Relaxed structures from a DFT study of CF3COOH adsorbed on bare Ru(0001)

They can include metastable forms and reference structures, such as a clean host or a free molecule. Learned potentials proposed many of the starting structures, and made any amorphous part.

A slab (C2F3HO2Ru64), relaxed in r2SCAN+rVV10 with the first 32 atoms held:
72
Lattice="10.788 0 0 -5.394 9.3427 0 0 0 27" pbc="T T F"
Ru 0 1.557 5
Ru 2.697 1.557 5
Ru 5.394 1.557 5
Ru 8.091 1.557 5
Ru -1.349 3.893 5
Ru 1.349 3.893 5
Ru 4.045 3.893 5
Ru 6.743 3.893 5
Ru -2.697 6.229 5
Ru 0 6.229 5
Ru 2.697 6.229 5
Ru 5.394 6.229 5
Ru -4.045 8.564 5
Ru -1.349 8.564 5
Ru 1.349 8.564 5
Ru 4.045 8.564 5
Ru 1.349 0.779 7.126
Ru 4.045 0.779 7.126
Ru 6.743 0.779 7.126
Ru 9.44 0.779 7.126
Ru 0 3.114 7.126
Ru 2.697 3.114 7.126
Ru 5.394 3.114 7.126
Ru 8.091 3.114 7.126
Ru -1.349 5.45 7.126
Ru 1.349 5.45 7.126
Ru 4.045 5.45 7.126
Ru 6.743 5.45 7.126
Ru -2.697 7.786 7.126
Ru 0 7.786 7.126
Ru 2.697 7.786 7.126
Ru 5.394 7.786 7.126
Ru 0.009 1.549 9.234
Ru 2.713 1.557 9.219
Ru 8.086 1.551 9.244
Ru 0.006 6.222 9.246
Ru 2.706 6.225 9.25
Ru -4.035 8.561 9.231
Ru 1.358 8.558 9.246
Ru 5.403 1.549 9.253
Ru -1.338 3.887 9.252
Ru 1.356 3.885 9.26
Ru 4.051 3.89 9.251
Ru 6.755 3.895 9.258
Ru -2.69 6.224 9.25
Ru 5.398 6.209 9.253
Ru -1.344 8.563 9.252
Ru 4.047 8.556 9.255
Ru 1.333 0.752 11.327
Ru 4.05 0.775 11.293
Ru 6.721 0.774 11.293
Ru 9.445 0.801 11.312
Ru 0.017 3.123 11.299
Ru 2.708 3.116 11.292
Ru 5.4 3.113 11.295
Ru 8.072 3.131 11.29
Ru 4.032 5.423 11.297
Ru 6.752 5.427 11.295
Ru -1.349 5.456 11.299
Ru 1.355 5.463 11.301
Ru -2.661 7.777 11.29
Ru 0.004 7.78 11.3
Ru 2.67 7.762 11.293
Ru 5.412 7.772 11.313
C 0.463 0.454 13.252
O 10.026 1.006 13.264
O 5.723 8.316 13.418
H 4.945 8.172 13.985
F 1.453 2.256 14.427
F 2.503 0.356 14.487
C 1.289 0.924 14.455
F 0.672 0.615 15.612

A slab (C2F3HO2Ru64), relaxed in r2SCAN+rVV10 with the first 32 atoms held:
72
Lattice="10.788 0 0 -5.394 9.3427 0 0 0 27" pbc="T T F"
Ru 0 1.557 5
Ru 2.697 1.557 5
Ru 5.394 1.557 5
Ru 8.091 1.557 5
Ru -1.349 3.893 5
Ru 1.349 3.893 5
Ru 4.045 3.893 5
Ru 6.743 3.893 5
Ru -2.697 6.229 5
Ru 0 6.229 5
Ru 2.697 6.229 5
Ru 5.394 6.229 5
Ru -4.045 8.564 5
Ru -1.349 8.564 5
Ru 1.349 8.564 5
Ru 4.045 8.564 5
Ru 1.349 0.779 7.126
Ru 4.045 0.779 7.126
Ru 6.743 0.779 7.126
Ru 9.44 0.779 7.126
Ru 0 3.114 7.126
Ru 2.697 3.114 7.126
Ru 5.394 3.114 7.126
Ru 8.091 3.114 7.126
Ru -1.349 5.45 7.126
Ru 1.349 5.45 7.126
Ru 4.045 5.45 7.126
Ru 6.743 5.45 7.126
Ru -2.697 7.786 7.126
Ru 0 7.786 7.126
Ru 2.697 7.786 7.126
Ru 5.394 7.786 7.126
Ru 0.01 1.553 9.248
Ru 2.705 1.553 9.247
Ru 5.405 1.552 9.247
Ru 8.098 1.553 9.245
Ru -1.34 3.889 9.235
Ru 4.056 3.89 9.236
Ru 6.752 3.886 9.249
Ru 0.009 6.221 9.248
Ru 2.706 6.222 9.249
Ru 5.402 6.224 9.25
Ru -4.036 8.557 9.243
Ru 1.358 8.557 9.242
Ru 1.357 3.886 9.257
Ru -2.687 6.223 9.252
Ru -1.336 8.558 9.253
Ru 4.053 8.557 9.252
Ru 1.354 0.781 11.298
Ru 4.051 0.782 11.297
Ru 6.747 0.772 11.296
Ru 9.444 0.781 11.296
Ru -0.013 3.084 11.292
Ru 2.718 3.087 11.291
Ru 5.389 3.114 11.298
Ru 8.105 3.115 11.298
Ru -1.367 5.446 11.29
Ru 4.073 5.447 11.291
Ru 6.746 5.443 11.298
Ru -2.689 7.781 11.296
Ru -0.013 7.802 11.289
Ru 2.721 7.803 11.29
Ru 5.397 7.781 11.296
Ru 1.352 5.444 11.353
H 1.349 3.325 13.365
O 1.34 5.719 13.499
O 1.34 3.615 14.34
C 1.335 4.907 14.417
C 1.312 5.409 15.874
F 1.343 6.733 15.912
F 2.367 4.929 16.538
F 0.198 4.982 16.478

A slab (C2F3HO2Ru64), relaxed in rev-vdW-DF2 with the first 32 atoms held:
72
Lattice="10.8452 0 0 -5.4226 9.3922 0 0 0 27.1431" pbc="T T F"
Ru 0 1.565 5.026
Ru 2.711 1.565 5.026
Ru 5.423 1.565 5.026
Ru 8.134 1.565 5.026
Ru -1.356 3.914 5.026
Ru 1.356 3.914 5.026
Ru 4.066 3.914 5.026
Ru 6.779 3.914 5.026
Ru -2.711 6.262 5.026
Ru 0 6.262 5.026
Ru 2.711 6.262 5.026
Ru 5.423 6.262 5.026
Ru -4.066 8.609 5.026
Ru -1.356 8.609 5.026
Ru 1.356 8.609 5.026
Ru 4.066 8.609 5.026
Ru 1.356 0.783 7.164
Ru 4.066 0.783 7.164
Ru 6.779 0.783 7.164
Ru 9.49 0.783 7.164
Ru 0 3.131 7.164
Ru 2.711 3.131 7.164
Ru 5.423 3.131 7.164
Ru 8.134 3.131 7.164
Ru -1.356 5.479 7.164
Ru 1.356 5.479 7.164
Ru 4.066 5.479 7.164
Ru 6.779 5.479 7.164
Ru -2.711 7.827 7.164
Ru 0 7.827 7.164
Ru 2.711 7.827 7.164
Ru 5.423 7.827 7.164
Ru 0.008 1.559 9.31
Ru 2.721 1.561 9.302
Ru 5.429 1.559 9.292
Ru 8.14 1.561 9.299
Ru -1.352 3.913 9.293
Ru 1.367 3.907 9.276
Ru 4.072 3.911 9.296
Ru 6.784 3.911 9.291
Ru -2.708 6.255 9.291
Ru 0.003 6.257 9.282
Ru 2.724 6.257 9.278
Ru 5.431 6.255 9.299
Ru -4.055 8.605 9.301
Ru -1.345 8.61 9.306
Ru 1.365 8.608 9.296
Ru 4.078 8.612 9.298
Ru 2.75 7.841 11.345
Ru 1.372 0.763 11.361
Ru 4.061 0.801 11.361
Ru 6.786 0.797 11.354
Ru 9.492 0.774 11.359
Ru -0.009 3.108 11.356
Ru 2.727 3.125 11.356
Ru 5.422 3.126 11.362
Ru 8.114 3.105 11.351
Ru -1.348 5.43 11.382
Ru 1.361 5.492 11.378
Ru 4.076 5.472 11.356
Ru 6.764 5.476 11.354
Ru -2.731 7.838 11.35
Ru 0.021 7.835 11.38
Ru 5.433 7.822 11.357
O -0.669 5.182 13.311
C 0.54 5.791 13.325
O 0.351 7.267 13.487
H -0.439 7.393 14.061
F 1.578 4.009 14.522
C 1.371 5.345 14.542
F 2.577 5.955 14.584
F 0.729 5.641 15.704

A slab (C2F3HO2Ru64), relaxed in vdW-DF2 with the first 32 atoms held:
72
Lattice="11.1785 0 0 -5.5893 9.6809 0 0 0 27.9774" pbc="T T F"
Ru 0 1.613 5.181
Ru 2.795 1.613 5.181
Ru 5.589 1.613 5.181
Ru 8.384 1.613 5.181
Ru -1.398 4.034 5.181
Ru 1.398 4.034 5.181
Ru 4.191 4.034 5.181
Ru 6.987 4.034 5.181
Ru -2.795 6.455 5.181
Ru 0 6.455 5.181
Ru 2.795 6.455 5.181
Ru 5.589 6.455 5.181
Ru -4.191 8.874 5.181
Ru -1.398 8.874 5.181
Ru 1.398 8.874 5.181
Ru 4.191 8.874 5.181
Ru 1.398 0.807 7.384
Ru 4.191 0.807 7.384
Ru 6.987 0.807 7.384
Ru 9.782 0.807 7.384
Ru 0 3.227 7.384
Ru 2.795 3.227 7.384
Ru 5.589 3.227 7.384
Ru 8.384 3.227 7.384
Ru -1.398 5.647 7.384
Ru 1.398 5.647 7.384
Ru 4.191 5.647 7.384
Ru 6.987 5.647 7.384
Ru -2.795 8.068 7.384
Ru 0 8.068 7.384
Ru 2.795 8.068 7.384
Ru 5.589 8.068 7.384
Ru 0.007 1.602 9.59
Ru 2.803 1.61 9.587
Ru 5.594 1.609 9.576
Ru 8.389 1.611 9.583
Ru -1.395 4.035 9.58
Ru 1.408 4.032 9.562
Ru 4.195 4.032 9.581
Ru 6.991 4.033 9.576
Ru -2.791 6.443 9.58
Ru 0.004 6.448 9.573
Ru 2.802 6.446 9.565
Ru 5.597 6.449 9.585
Ru -4.18 8.869 9.585
Ru -1.388 8.876 9.592
Ru 1.406 8.875 9.581
Ru 4.203 8.876 9.582
Ru 1.414 0.787 11.705
Ru 4.182 0.83 11.707
Ru 6.996 0.827 11.698
Ru 9.783 0.8 11.703
Ru -0.004 3.185 11.689
Ru 2.807 3.227 11.701
Ru 5.588 3.223 11.707
Ru 8.364 3.204 11.697
Ru -1.396 5.594 11.736
Ru 4.195 5.639 11.702
Ru 6.967 5.644 11.702
Ru -2.82 8.082 11.695
Ru 0.027 8.097 11.721
Ru 2.837 8.084 11.687
Ru 5.601 8.064 11.701
Ru 1.398 5.659 11.753
O -0.72 5.458 13.738
C 0.519 5.988 13.749
O 0.414 7.529 13.891
H -0.337 7.703 14.497
F 1.478 4.164 14.989
C 1.329 5.528 14.985
F 2.583 6.081 15.021
F 0.702 5.873 16.162
